Relaxed point defects in NaV3O8 (P21/m)

Each is one defect in a periodic cell, named by the atoms that it adds and removes. Nearby atoms may have rearranged, and its site needn't be the most stable one. Unless it was free, the lattice is the bulk crystal's, which may come from another functional.

F in place of one O atom (FNa6O47V18, atomic moments summing to 1 μB), loosely relaxed in r2SCAN:
72
Lattice="5.0138 -8.6837 -0.2606 6.6572 0 -7.5492 8.3844 0 6.7675" pbc="T T T"
O 11.193 -6.51 -6.914
V 8.761 -3.845 -6.254
O 7.11 -0.933 -5.956
O 9.458 -2.185 -5.757
O 14.354 -8.259 -5.339
O 9.32 -8.236 -5.063
O 9.307 -4.804 -5.076
Na 10.604 -6.52 -4.323
Na 11.049 -2.094 -4.04
Na 6.099 -2.164 -3.762
F 12.297 -3.808 -3.315
O 7.405 -3.863 -2.959
O 7.357 -0.41 -3.003
O 12.22 -6.473 -2.603
O 14.602 -7.704 -2.356
V 17.97 -8.19 -2.319
O 7.273 -6.495 -2.337
O 14.541 -5.241 -2.245
V 12.938 -8.158 -2.082
O 9.597 -7.74 -2.107
O 9.626 -5.26 -2.069
V 12.911 -4.872 -2.004
V 7.917 -8.162 -1.816
O 4.583 -5.289 -1.849
V 7.941 -4.847 -1.802
O 10.498 -2.188 -1.429
O 5.484 -2.179 -1.169
V 15.514 -6.547 -1.147
V 10.476 -6.54 -0.946
O 16.717 -5.156 -0.86
O 16.705 -7.895 -0.838
O 13.279 -3.448 -0.764
V 5.467 -6.509 -0.673
O 13.386 -0.756 -0.674
O 11.706 -7.892 -0.606
O 11.758 -5.2 -0.544
O 8.37 -0.808 -0.467
O 8.379 -3.554 -0.414
V 14.615 -2.192 -0.374
O 6.685 -7.877 -0.339
O 6.682 -5.137 -0.331
O 3.359 -3.559 -0.195
O 3.356 -0.8 -0.2
V 9.587 -2.172 -0.107
V 4.55 -2.183 0.14
O 14.618 -6.566 0.187
O 9.548 -6.53 0.369
V 12.158 -3.816 0.792
O 15.473 -3.432 0.789
V 12.162 -0.525 0.792
V 7.126 -0.53 1.033
V 7.121 -3.834 1.061
O 10.485 -3.422 1.06
O 10.478 -0.967 1.055
O 5.458 -3.4 1.324
O 12.829 -2.169 1.325
O 5.458 -0.947 1.311
V 2.108 -0.526 1.297
O 7.81 -2.175 1.562
O 12.683 -8.239 1.936
O 12.729 -4.785 1.951
O 7.65 -4.797 2.246
Na 13.99 -6.534 2.73
Na 9.041 -6.539 2.878
Na 9.467 -2.165 3.279
O 10.73 -3.919 4.032
O 10.724 -0.426 4.039
O 5.757 -0.471 4.318
O 10.612 -6.533 4.697
O 12.974 -7.738 4.921
V 11.29 -4.881 5.199
O 8.882 -2.176 5.854
